Relaxed structures: Cmcm Fe3Al2Si4(001) on Fm-3m TiN(100)

5 cells of Fe3Al2Si4(001) on 12 of TiN(100), with [5-10] along [01-5]; the film is strained by −0.8% and −1.1% in the plane and +0.7% along its normal. The learned potential PET-MAD placed the film on the substrate, for up to three pairs of terminations. DFT then relaxed up to 6 Å on each side of the interface, with the rest of the substrate held and the rest of the film rigid, and the same atoms of each slab alone.

The interface (30 Al, 45 Fe, 72 N, 60 Si and 72 Ti atoms), relaxed in r2SCAN+rVV10:
279
Lattice="5.9858 8.9787 0 -5.9858 8.9787 0 0 0 40.32" pbc="T T F"
N 0.001 2.993 7.066
N -2.992 5.985 7.066
N 0.001 5.985 7.066
N 2.994 5.985 7.066
N -5.984 8.978 7.066
N -2.991 8.978 7.066
N 0.001 8.978 7.066
N 2.994 8.978 7.066
N -2.992 11.971 7.066
N 0.001 11.971 7.066
N 2.994 11.971 7.066
N 0.001 14.964 7.066
Ti -1.496 4.487 7.248
Ti 1.496 4.487 7.248
Ti -4.489 7.48 7.248
Ti -1.496 7.48 7.248
Ti 1.496 7.48 7.248
Ti 4.489 7.48 7.248
Ti -4.489 10.473 7.248
Ti -1.496 10.473 7.248
Ti 1.497 10.473 7.248
Ti 4.489 10.473 7.248
Ti -1.496 13.466 7.248
Ti 1.496 13.466 7.248
Ti -0.002 2.991 9.249
N -1.497 4.488 9.229
N 1.496 4.488 9.229
Ti -2.995 5.984 9.249
Ti -0.002 5.984 9.249
Ti 2.991 5.984 9.249
N -4.49 7.48 9.229
N -1.497 7.481 9.229
N 1.496 7.481 9.229
N 4.489 7.481 9.229
Ti -2.995 8.977 9.249
Ti -0.002 8.977 9.249
Ti 2.991 8.977 9.249
Ti 5.984 8.977 9.249
N -4.49 10.473 9.229
N -1.497 10.473 9.229
N 1.496 10.473 9.229
N 4.489 10.473 9.229
Ti -2.995 11.969 9.249
Ti -0.002 11.969 9.249
Ti 2.991 11.969 9.249
N -1.497 13.466 9.229
N 1.496 13.466 9.229
Ti -0.002 14.962 9.249
Ti -1.499 4.489 11.33
Ti 1.494 4.489 11.33
Ti -4.492 7.482 11.33
Ti -1.499 7.482 11.33
Ti 1.494 7.482 11.33
Ti 4.487 7.482 11.33
Ti -4.492 10.475 11.33
Ti -1.499 10.475 11.33
Ti 1.494 10.475 11.33
Ti 4.487 10.475 11.33
Ti -1.499 13.468 11.33
Ti 1.494 13.468 11.33
N -0.001 2.992 11.359
N -2.993 5.984 11.359
N -0.001 5.984 11.359
N 2.992 5.984 11.359
N -2.993 8.977 11.359
N -0.001 8.977 11.359
N 2.992 8.977 11.359
N 5.985 8.977 11.359
N -2.993 11.97 11.359
N -0.001 11.97 11.359
N 2.992 11.97 11.359
N -0.001 14.963 11.359
N 1.497 4.486 13.434
N -4.489 7.484 13.434
N -1.49 7.483 13.44
Ti -3.002 8.976 13.434
Ti 0.029 8.974 13.447
N -4.495 10.475 13.403
N -1.484 10.474 13.396
Ti -3.002 11.973 13.434
Ti 0.029 11.975 13.446
N -1.49 13.466 13.44
Ti -0.004 2.992 13.46
N -1.503 4.494 13.464
Ti -3.001 5.987 13.463
Ti 0.014 5.98 13.473
Ti 2.985 5.984 13.463
N 1.503 7.476 13.456
N 4.483 7.477 13.464
Ti 2.979 8.975 13.465
Ti 5.982 8.978 13.46
N 1.508 10.475 13.453
N 4.477 10.475 13.462
Ti 2.98 11.975 13.465
N 1.504 13.473 13.457
Ti 0.013 14.969 13.473
Ti -1.447 7.49 15.533
N -2.98 8.983 15.475
Ti -4.538 10.475 15.481
Ti -1.419 10.475 15.464
N -2.98 11.966 15.475
Ti -1.447 13.46 15.533
N -0.026 2.992 15.572
Ti -1.495 4.515 15.586
Ti 1.455 4.473 15.554
N -2.991 6.018 15.592
N 0.001 5.978 15.614
N 2.995 5.954 15.592
Ti -4.531 7.498 15.554
Ti 1.478 7.455 15.587
Ti 4.49 7.456 15.587
N 0.029 8.966 15.586
N 2.991 8.961 15.621
N 5.96 8.979 15.572
Ti 1.482 10.475 15.579
Ti 4.472 10.475 15.596
N 0.029 11.983 15.586
N 2.991 11.989 15.62
Ti 1.478 13.495 15.588
N 0.001 14.971 15.614
Ti -2.945 9.086 17.46
N -1.467 10.475 17.489
Ti -2.945 11.864 17.46
Ti -0.041 0.06 17.622
Ti -0.041 2.932 17.622
N -4.475 10.475 17.551
N 1.493 4.399 17.678
N -1.511 4.531 17.7
Ti 3.058 5.824 17.653
Ti -0.038 5.941 17.692
Ti -2.928 6.148 17.654
N 1.475 7.417 17.699
N 4.474 7.44 17.7
N -4.493 7.572 17.678
N -1.487 7.569 17.7
Ti 3.048 8.908 17.701
Ti -0.052 8.993 17.719
N 1.492 10.475 17.675
N 4.464 10.475 17.693
Ti -0.052 11.957 17.719
Ti 3.048 12.042 17.701
N -1.487 13.38 17.699
N 1.475 13.532 17.699
Ti -0.037 15.01 17.692
Al 1.707 3.645 19.542
Al -4.279 8.329 19.542
Fe -1.757 4.934 19.592
Fe 4.229 7.035 19.593
Al 1.655 7.12 19.59
Fe -1.79 8.405 19.586
Al 1.691 10.476 19.561
Fe 4.257 10.476 19.577
Fe -1.791 12.547 19.586
Al 1.655 13.829 19.59
Si -3.066 10.477 20.464
Si -0.788 10.476 20.474
Si -0.552 3.296 20.709
Si 5.434 8.677 20.708
Si 3.013 5.274 20.821
Si -2.973 6.698 20.819
Si -0.618 6.895 20.801
Si 3.058 8.762 20.826
Si 3.058 12.189 20.827
Si -0.617 14.056 20.802
Fe 0.714 1.497 20.877
Fe 0.668 8.805 20.928
Fe 0.667 12.145 20.928
Fe 0.701 5.178 20.972
Fe 0.701 15.774 20.972
Fe -1.728 5.048 22.1
Fe 4.258 6.924 22.1
Fe -1.741 8.69 22.085
Fe 4.282 10.475 22.091
Fe -1.741 12.26 22.085
Al 1.814 3.288 22.224
Al -4.172 8.686 22.223
Al 1.775 6.959 22.297
Al 1.802 10.476 22.321
Al 1.775 13.993 22.297
Si 0.338 1.497 23.178
Si 0.328 5.088 23.224
Si 0.265 8.704 23.215
Si 0.265 12.247 23.214
Si 0.328 15.864 23.224
Si -1.338 3.28 23.488
Si -1.368 6.878 23.451
Si 4.648 8.691 23.488
Si -1.381 10.475 23.46
Si -1.368 14.071 23.451
Al -2.855 8.674 24.436
Al -2.855 12.271 24.436
Al -2.84 5.079 24.454
Al 3.146 6.888 24.454
Al 3.152 10.472 24.473
Fe 0.663 3.287 24.649
Fe 0.649 6.897 24.639
Fe -5.323 8.689 24.649
Fe 0.652 10.477 24.649
Fe 0.649 14.058 24.639
Si -0.429 1.507 25.862
Fe -1.775 3.289 25.867
Si -0.429 5.098 25.862
Si 1.907 5.08 25.872
Si -4.078 6.876 25.872
Fe -1.775 6.88 25.867
Si -0.429 8.69 25.862
Si 1.907 8.671 25.872
Fe 4.211 8.676 25.867
Si -4.078 10.467 25.872
Fe -1.775 10.472 25.867
Si -0.429 12.281 25.862
Si 1.907 12.263 25.872
Fe -1.775 14.063 25.867
Si -0.429 15.873 25.862
Fe 0.668 3.3 27.11
Fe 0.668 6.891 27.11
Fe -5.318 8.687 27.11
Fe 0.668 10.483 27.11
Fe 0.668 14.074 27.11
Al -2.844 5.082 27.267
Al 3.142 6.878 27.267
Al -2.844 8.674 27.267
Al 3.142 10.469 27.267
Al -2.844 12.265 27.267
Si -1.368 3.292 28.241
Si -1.368 6.883 28.241
Si 4.618 8.679 28.241
Si -1.368 10.475 28.241
Si -1.368 14.066 28.241
Si 0.326 1.501 28.49
Si 0.326 5.092 28.49
Si 0.326 8.684 28.49
Si 0.326 12.275 28.49
Si 0.326 15.867 28.49
Al 1.804 3.298 29.477
Al 1.804 6.889 29.477
Al -4.182 8.685 29.477
Al 1.804 10.48 29.477
Al 1.804 14.072 29.477
Fe -1.717 5.089 29.612
Fe 4.269 6.885 29.612
Fe -1.717 8.681 29.612
Fe 4.269 10.476 29.612
Fe -1.717 12.272 29.612
Si -0.575 3.295 30.843
Si -0.575 6.887 30.843
Si 5.411 8.683 30.843
Si -0.575 10.478 30.843
Si -0.575 14.07 30.843
Fe 0.727 1.501 30.853
Fe 0.727 5.092 30.853
Si 3.03 5.093 30.886
Si -2.955 6.888 30.886
Fe 0.727 8.684 30.853
Si 3.03 8.684 30.886
Si -2.955 10.48 30.886
Fe 0.727 12.275 30.853
Si 3.03 12.275 30.886
Fe 0.727 15.867 30.853
Fe -1.695 5.091 32.04
Fe 4.291 6.887 32.04
Fe -1.695 8.683 32.04
Fe 4.291 10.479 32.04
Fe -1.695 12.274 32.04
Al 1.835 3.296 32.416
Al 1.835 6.887 32.416
Al -4.151 8.683 32.416
Al 1.835 10.479 32.416
Al 1.835 14.07 32.416
Si 0.256 1.498 33.277
Si -1.661 3.296 33.283
Si 0.255 5.09 33.277
Si -1.661 6.887 33.283
Si 0.255 8.681 33.277
Si 4.324 8.683 33.283
Si -1.661 10.479 33.283
Si 0.255 12.273 33.277
Si -1.661 14.07 33.283
Si 0.255 15.864 33.277

The strained slab of Cmcm Fe3Al2Si4(001) alone (30 Al, 45 Fe and 60 Si atoms), relaxed in r2SCAN+rVV10:
135
Lattice="5.9858 8.9787 0 -5.9858 8.9787 0 0 0 26.88" pbc="T T F"
Al 1.72 3.292 6.483
Al 1.72 6.885 6.483
Al -4.266 8.68 6.483
Al 1.72 10.475 6.483
Al 1.72 14.068 6.483
Fe -1.828 5.089 6.792
Fe 4.158 6.884 6.792
Fe -1.828 8.68 6.792
Fe 4.158 10.476 6.792
Fe -1.828 12.271 6.792
Si -0.61 3.293 7.676
Si 2.993 5.088 7.71
Si -2.993 6.885 7.711
Si -0.61 6.884 7.676
Si 2.993 8.68 7.712
Si 5.376 8.68 7.675
Si -2.993 10.476 7.712
Si -0.61 10.476 7.676
Si 2.993 12.272 7.709
Si -0.61 14.067 7.676
Fe 0.703 1.497 7.938
Fe 0.703 5.089 7.938
Fe 0.703 8.68 7.939
Fe 0.703 12.272 7.938
Fe 0.703 15.863 7.938
Fe -1.721 5.088 9.163
Fe 4.265 6.884 9.163
Fe -1.721 8.679 9.163
Fe 4.265 10.475 9.163
Fe -1.721 12.271 9.163
Al 1.804 3.293 9.261
Al 1.804 6.884 9.261
Al -4.182 8.68 9.261
Al 1.804 10.476 9.261
Al 1.805 14.067 9.261
Si 0.318 1.497 10.232
Si 0.318 5.089 10.232
Si 0.318 8.68 10.232
Si 0.318 12.272 10.232
Si 0.318 15.863 10.232
Si -1.351 3.292 10.512
Si -1.351 6.883 10.512
Si 4.635 8.679 10.512
Si -1.351 10.475 10.512
Si -1.351 14.066 10.512
Al -2.847 5.085 11.466
Al 3.139 6.881 11.466
Al -2.847 8.677 11.466
Al 3.139 10.473 11.466
Al -2.847 12.268 11.466
Fe 0.663 3.294 11.68
Fe 0.663 6.886 11.68
Fe -5.323 8.681 11.68
Fe 0.663 10.477 11.68
Fe 0.663 14.069 11.68
Si -0.423 1.507 12.896
Fe -1.768 3.288 12.9
Si -0.423 5.098 12.896
Si 1.914 5.08 12.905
Si -4.072 6.875 12.905
Fe -1.768 6.88 12.9
Si -0.423 8.69 12.896
Si 1.914 8.671 12.905
Fe 4.217 8.676 12.9
Si -4.072 10.467 12.905
Fe -1.768 10.471 12.9
Si -0.423 12.281 12.896
Si 1.914 12.262 12.905
Fe -1.768 14.063 12.9
Si -0.423 15.872 12.896
Fe 0.674 3.3 14.143
Fe 0.674 6.891 14.143
Fe -5.312 8.687 14.143
Fe 0.674 10.482 14.143
Fe 0.674 14.074 14.143
Al -2.837 5.082 14.3
Al 3.149 6.878 14.3
Al -2.837 8.673 14.3
Al 3.149 10.469 14.3
Al -2.837 12.265 14.3
Si -1.362 3.292 15.275
Si -1.362 6.883 15.275
Si 4.624 8.679 15.275
Si -1.362 10.475 15.275
Si -1.362 14.066 15.275
Si 0.332 1.501 15.523
Si 0.332 5.092 15.523
Si 0.332 8.684 15.523
Si 0.332 12.275 15.523
Si 0.332 15.867 15.523
Al 1.81 3.297 16.51
Al 1.81 6.889 16.51
Al -4.175 8.684 16.51
Al 1.81 10.48 16.51
Al 1.81 14.072 16.51
Fe -1.711 5.089 16.645
Fe 4.275 6.885 16.645
Fe -1.711 8.681 16.645
Fe 4.275 10.476 16.645
Fe -1.711 12.272 16.645
Fe 0.733 1.501 17.886
Si -0.569 3.295 17.877
Fe 0.733 5.092 17.886
Si 3.037 5.092 17.919
Si -2.949 6.888 17.919
Si -0.569 6.887 17.877
Fe 0.733 8.684 17.886
Si 3.037 8.684 17.919
Si 5.417 8.682 17.877
Si -2.949 10.479 17.919
Si -0.569 10.478 17.877
Fe 0.733 12.275 17.886
Si 3.037 12.275 17.919
Si -0.569 14.07 17.877
Fe 0.733 15.867 17.886
Fe -1.689 5.091 19.073
Fe 4.297 6.887 19.073
Fe -1.689 8.683 19.073
Fe 4.297 10.478 19.073
Fe -1.689 12.274 19.073
Al 1.841 3.295 19.449
Al 1.841 6.887 19.449
Al -4.145 8.683 19.449
Al 1.841 10.478 19.449
Al 1.841 14.07 19.449
Si 0.262 1.498 20.31
Si -1.655 3.296 20.316
Si 0.262 5.09 20.31
Si -1.655 6.887 20.316
Si 0.262 8.681 20.31
Si 4.331 8.683 20.316
Si -1.655 10.478 20.316
Si 0.262 12.273 20.31
Si -1.655 14.07 20.316
Si 0.262 15.864 20.31

The interface (30 Al, 45 Fe, 72 N, 60 Si and 72 Ti atoms), relaxed in r2SCAN+rVV10:
279
Lattice="5.9858 8.9787 0 -5.9858 8.9787 0 0 0 40.32" pbc="T T F"
N 0.001 2.993 6.783
N -2.992 5.985 6.783
N 0.001 5.985 6.783
N 2.994 5.985 6.783
N -5.984 8.978 6.783
N -2.991 8.978 6.783
N 0.001 8.978 6.783
N 2.994 8.978 6.783
N -2.992 11.971 6.783
N 0.001 11.971 6.783
N 2.994 11.971 6.783
N 0.001 14.964 6.783
Ti -1.496 4.487 6.966
Ti 1.496 4.487 6.966
Ti -4.489 7.48 6.966
Ti -1.496 7.48 6.966
Ti 1.496 7.48 6.966
Ti 4.489 7.48 6.966
Ti -4.489 10.473 6.966
Ti -1.496 10.473 6.966
Ti 1.497 10.473 6.966
Ti 4.489 10.473 6.966
Ti -1.496 13.466 6.966
Ti 1.496 13.466 6.966
N -1.497 4.488 8.947
N 1.496 4.488 8.947
N -4.49 7.48 8.947
N -1.497 7.481 8.947
N 1.496 7.481 8.947
N 4.489 7.481 8.947
N -4.49 10.473 8.947
N -1.497 10.473 8.947
N 1.496 10.473 8.947
N 4.489 10.473 8.947
N -1.497 13.466 8.947
N 1.496 13.466 8.947
Ti -0.002 2.991 8.967
Ti -2.995 5.984 8.967
Ti -0.002 5.984 8.967
Ti 2.991 5.984 8.967
Ti -2.995 8.977 8.967
Ti -0.002 8.977 8.967
Ti 2.991 8.977 8.967
Ti 5.984 8.977 8.967
Ti -2.995 11.969 8.967
Ti -0.002 11.969 8.967
Ti 2.991 11.969 8.967
Ti -0.002 14.962 8.967
Ti -1.499 4.489 11.047
Ti 1.494 4.489 11.047
Ti -4.492 7.482 11.047
Ti -1.499 7.482 11.047
Ti 1.494 7.482 11.047
Ti 4.487 7.482 11.047
Ti -4.492 10.475 11.047
Ti -1.499 10.475 11.047
Ti 1.494 10.475 11.047
Ti 4.487 10.475 11.047
Ti -1.499 13.468 11.047
Ti 1.494 13.468 11.047
N -0.001 2.992 11.076
N -2.993 5.984 11.076
N -0.001 5.984 11.076
N 2.992 5.984 11.076
N -2.993 8.977 11.076
N -0.001 8.977 11.076
N 2.992 8.977 11.076
N 5.985 8.977 11.076
N -2.993 11.97 11.076
N -0.001 11.97 11.076
N 2.992 11.97 11.076
N -0.001 14.963 11.076
Ti -2.98 5.985 13.128
N -4.489 7.48 13.146
N 4.488 7.483 13.145
N -1.499 10.472 13.143
N 4.487 10.476 13.143
N -1.498 13.466 13.145
N 1.497 13.469 13.145
Ti -0.005 0.012 13.162
Ti -0.007 2.998 13.204
N -1.501 4.491 13.161
N 1.489 4.488 13.189
Ti -0.014 5.985 13.225
Ti 2.976 5.985 13.223
N -1.502 7.479 13.162
N 1.489 7.482 13.19
Ti -2.985 8.971 13.162
Ti -0.006 8.972 13.205
Ti 2.991 8.98 13.191
N -4.493 10.473 13.152
N 1.493 10.475 13.152
Ti -2.995 11.969 13.191
Ti -0.005 11.958 13.162
Ti 3 11.977 13.165
Ti -0.002 14.963 13.169
Ti 4.47 7.47 15.248
Ti 4.467 10.474 15.249
Ti -1.515 13.478 15.249
N -0.006 2.997 15.31
Ti -1.543 4.517 15.289
Ti 1.504 4.496 15.324
N -3.004 5.985 15.271
N 2.98 5.985 15.318
Ti -4.453 7.458 15.258
Ti -1.544 7.455 15.29
Ti 1.504 7.473 15.324
N -5.979 8.973 15.267
N -3.002 8.97 15.306
N -0.006 8.973 15.311
N 2.976 8.977 15.285
Ti -4.467 10.447 15.275
Ti -1.52 10.474 15.25
Ti 1.516 10.5 15.274
N -3.01 11.971 15.285
N 0.007 11.975 15.267
N 2.983 11.979 15.304
Ti 1.532 13.492 15.257
N 0.005 14.964 15.262
N -0.014 5.985 15.357
Ti -0.058 2.892 17.306
N -4.514 7.479 17.291
Ti 3.065 9.044 17.349
Ti 5.973 8.96 17.342
Ti -0.058 9.077 17.307
N 1.485 10.45 17.302
N -4.504 10.5 17.3
N -1.491 10.468 17.335
N 4.494 10.481 17.336
Ti -2.921 11.906 17.35
Ti -0.013 11.988 17.342
N 1.472 13.469 17.291
Ti 0.022 14.963 17.325
N -1.518 4.494 17.378
Ti -0.179 5.984 17.383
Ti 3.116 5.985 17.375
N -1.517 7.476 17.38
N 4.503 7.486 17.365
N -1.483 13.463 17.365
Ti -3.021 8.942 17.465
Ti 2.967 12.01 17.451
N 1.439 4.463 17.642
N 1.44 7.506 17.643
Ti -3.07 5.985 17.918
Si 1.314 4.262 19.469
Si 1.314 7.699 19.47
Si -5.276 9.517 19.782
Si 0.702 11.421 19.784
Si 0.801 14.959 19.803
Si -3.299 7.717 19.918
Si 2.87 9.684 19.894
Si -3.12 11.248 19.891
Si 2.689 13.224 19.916
Si 3.048 5.98 20
Al -1.485 5.981 20.568
Al -1.501 2.473 20.681
Al 4.541 7.843 20.718
Al -1.5 9.488 20.683
Al -1.447 13.092 20.718
Fe 0.909 2.485 20.955
Fe 0.97 5.98 20.955
Fe 0.911 9.477 20.956
Fe -5.094 7.799 21.232
Fe 0.892 13.139 21.23
Si -0.304 4.233 22.167
Si 2.057 4.185 22.249
Si -0.303 7.727 22.169
Si 2.059 7.772 22.249
Si -3.934 9.577 22.244
Fe 3.37 9.585 22.236
Fe -2.614 11.352 22.236
Si 2.054 11.36 22.242
Si -0.305 0.644 22.255
Fe -2.604 4.187 22.252
Si -3.915 5.98 22.276
Fe 3.375 5.979 22.298
Fe -2.603 7.773 22.253
Si -0.304 11.317 22.259
Si -0.308 14.958 22.271
Fe 0.943 2.374 23.471
Fe 0.942 5.978 23.468
Fe 0.943 9.581 23.471
Al -1.526 2.42 23.627
Al -1.522 5.981 23.619
Fe -5.047 7.769 23.583
Al 4.458 7.785 23.642
Al -1.526 9.542 23.628
Al -1.529 13.156 23.643
Fe 0.938 13.163 23.582
Si 2.981 5.981 24.622
Si -3.007 7.772 24.625
Si 2.979 9.579 24.606
Si -3.008 11.362 24.605
Si 2.979 13.169 24.625
Si 1.303 4.178 24.879
Si 1.303 7.775 24.879
Si -4.679 9.569 24.906
Si 1.307 11.362 24.906
Si 1.304 14.955 24.925
Al -0.18 2.379 25.865
Al -0.18 5.97 25.865
Al -0.18 9.562 25.865
Al -0.18 13.153 25.865
Al -0.18 16.745 25.865
Fe -2.65 5.986 26.021
Fe 3.336 7.782 26.021
Fe -2.65 9.577 26.021
Fe 3.336 11.373 26.021
Fe -2.65 13.169 26.021
Si -1.411 4.172 27.267
Fe 0.892 4.177 27.262
Si 2.238 5.986 27.257
Si -3.748 7.782 27.257
Si -1.411 7.763 27.267
Fe 0.892 7.768 27.262
Fe -5.094 9.564 27.262
Si 2.238 9.578 27.257
Si 4.575 9.559 27.267
Si -3.748 11.373 27.257
Si -1.411 11.355 27.267
Fe 0.892 11.36 27.262
Si 2.238 13.169 27.257
Si -1.411 14.946 27.267
Fe 0.892 14.951 27.262
Fe -2.651 5.983 28.505
Fe 3.335 7.779 28.505
Fe -2.651 9.575 28.505
Fe 3.335 11.371 28.505
Fe -2.651 13.166 28.505
Al -0.176 2.379 28.662
Al -0.176 5.97 28.662
Al -0.176 9.562 28.662
Al -0.176 13.153 28.662
Al -0.176 16.745 28.662
Si 1.287 4.181 29.638
Si 1.287 7.773 29.638
Si -4.699 9.568 29.638
Si 1.287 11.364 29.638
Si 1.287 14.956 29.638
Si 2.975 5.981 29.902
Si -3.011 7.777 29.902
Si 2.975 9.573 29.902
Si -3.011 11.368 29.902
Si 2.975 13.164 29.902
Al -1.515 2.389 30.843
Al -1.515 5.98 30.843
Al 4.471 7.776 30.843
Al -1.515 9.572 30.843
Al -1.515 13.163 30.843
Fe 0.945 2.387 30.992
Fe 0.945 5.978 30.992
Fe -5.041 7.774 30.992
Fe 0.945 9.57 30.992
Fe 0.945 13.161 30.992
Fe -2.603 4.182 32.184
Fe 3.383 5.978 32.184
Fe -2.603 7.774 32.184
Fe 3.383 9.569 32.184
Fe -2.603 11.365 32.184
Si -0.291 0.592 32.326
Si -0.291 4.184 32.326
Si -0.291 7.775 32.326
Si -0.291 11.367 32.326
Si -0.291 14.958 32.326
Si 2.082 4.183 32.537
Si -3.904 5.979 32.537
Si 2.082 7.774 32.537
Si -3.904 9.57 32.537
Si 2.082 11.366 32.537
Fe 0.863 2.388 33.366
Fe 0.863 5.979 33.366
Fe -5.123 7.775 33.366
Fe 0.863 9.571 33.366
Fe 0.863 13.162 33.366
Al -1.558 2.385 33.604
Al -1.558 5.977 33.604
Al 4.428 7.772 33.604
Al -1.558 9.568 33.604
Al -1.558 13.16 33.604

The strained slab of Cmcm Fe3Al2Si4(001) alone (30 Al, 45 Fe and 60 Si atoms), relaxed in r2SCAN+rVV10:
135
Lattice="5.9858 8.9787 0 -5.9858 8.9787 0 0 0 26.88" pbc="T T F"
Si 0.952 4.185 6.487
Si 2.888 5.98 6.544
Si -3.097 7.777 6.545
Si 0.951 7.776 6.487
Si -5.039 9.572 6.49
Si 2.888 9.571 6.544
Si -3.098 11.368 6.544
Si 0.945 11.367 6.491
Si 2.889 13.163 6.545
Si 0.951 14.959 6.487
Al -1.527 2.388 7.397
Al -1.527 5.981 7.397
Al 4.459 7.776 7.398
Al -1.527 9.573 7.397
Al -1.527 13.163 7.398
Fe 0.916 2.39 7.765
Fe 0.916 5.98 7.765
Fe -5.069 7.776 7.764
Fe 0.916 9.571 7.765
Fe 0.917 13.164 7.764
Si 2.043 4.185 8.938
Si -3.943 5.98 8.938
Si 2.043 7.776 8.938
Si -3.943 9.572 8.937
Si 2.043 11.367 8.937
Si -0.343 0.593 8.956
Fe -2.656 4.185 8.982
Si -0.343 4.185 8.953
Fe 3.33 5.98 8.983
Fe -2.656 7.776 8.982
Si -0.343 7.776 8.953
Fe 3.33 9.572 8.983
Fe -2.656 11.368 8.983
Si -0.343 11.367 8.956
Si -0.343 14.959 8.954
Fe 0.892 2.387 10.21
Fe 0.892 5.978 10.21
Fe -5.094 7.774 10.21
Fe 0.892 9.57 10.21
Fe 0.892 13.161 10.21
Al -1.578 2.39 10.348
Al -1.578 5.981 10.348
Al 4.408 7.777 10.348
Al -1.578 9.572 10.348
Al -1.578 13.165 10.348
Si 2.932 5.981 11.325
Si -3.054 7.777 11.325
Si 2.932 9.573 11.325
Si -3.054 11.369 11.325
Si 2.932 13.165 11.325
Si 1.254 4.182 11.606
Si 1.254 7.773 11.606
Si -4.732 9.569 11.606
Si 1.254 11.365 11.606
Si 1.254 14.956 11.606
Al -0.234 2.379 12.576
Al -0.234 5.97 12.576
Al -0.234 9.562 12.576
Al -0.234 13.153 12.576
Al -0.234 16.745 12.576
Fe -2.704 5.986 12.732
Fe 3.282 7.782 12.732
Fe -2.704 9.578 12.732
Fe 3.282 11.373 12.732
Fe -2.704 13.169 12.732
Si -1.465 4.172 13.978
Fe 0.838 4.177 13.973
Si 2.184 5.987 13.968
Si -3.801 7.782 13.968
Si -1.465 7.764 13.978
Fe 0.838 7.768 13.973
Fe -5.147 9.564 13.973
Si 2.184 9.578 13.968
Si 4.521 9.559 13.978
Si -3.801 11.374 13.968
Si -1.465 11.355 13.978
Fe 0.838 11.36 13.973
Si 2.184 13.17 13.968
Si -1.465 14.947 13.978
Fe 0.839 14.951 13.973
Fe -2.705 5.984 15.216
Fe 3.281 7.779 15.216
Fe -2.705 9.575 15.216
Fe 3.281 11.371 15.216
Fe -2.705 13.167 15.216
Al -0.23 2.379 15.373
Al -0.23 5.97 15.373
Al -0.23 9.562 15.373
Al -0.23 13.153 15.373
Al -0.23 16.745 15.373
Si 1.233 4.181 16.349
Si 1.233 7.773 16.349
Si -4.753 9.569 16.349
Si 1.233 11.364 16.349
Si 1.233 14.956 16.349
Si 2.921 5.981 16.614
Si -3.065 7.777 16.614
Si 2.921 9.573 16.614
Si -3.065 11.369 16.614
Si 2.921 13.164 16.614
Al -1.569 2.389 17.554
Al -1.569 5.98 17.554
Al 4.417 7.776 17.554
Al -1.569 9.572 17.554
Al -1.569 13.163 17.554
Fe 0.891 2.387 17.703
Fe 0.891 5.979 17.703
Fe -5.095 7.774 17.703
Fe 0.891 9.57 17.703
Fe 0.891 13.162 17.703
Fe -2.656 4.182 18.895
Fe 3.329 5.978 18.895
Fe -2.656 7.774 18.895
Fe 3.329 9.57 18.895
Fe -2.656 11.365 18.895
Si -0.345 0.592 19.037
Si -0.345 4.184 19.037
Si -0.345 7.775 19.037
Si -0.345 11.367 19.037
Si -0.345 14.958 19.037
Si 2.028 4.183 19.248
Si -3.958 5.979 19.248
Si 2.028 7.775 19.248
Si -3.958 9.57 19.248
Si 2.028 11.366 19.248
Fe 0.809 2.388 20.077
Fe 0.809 5.98 20.077
Fe -5.177 7.775 20.077
Fe 0.809 9.571 20.077
Fe 0.809 13.162 20.077
Al -1.612 5.977 20.316
Al 4.374 7.773 20.316
Al -1.612 9.568 20.316
Al 4.374 11.364 20.316
Al -1.612 13.16 20.316
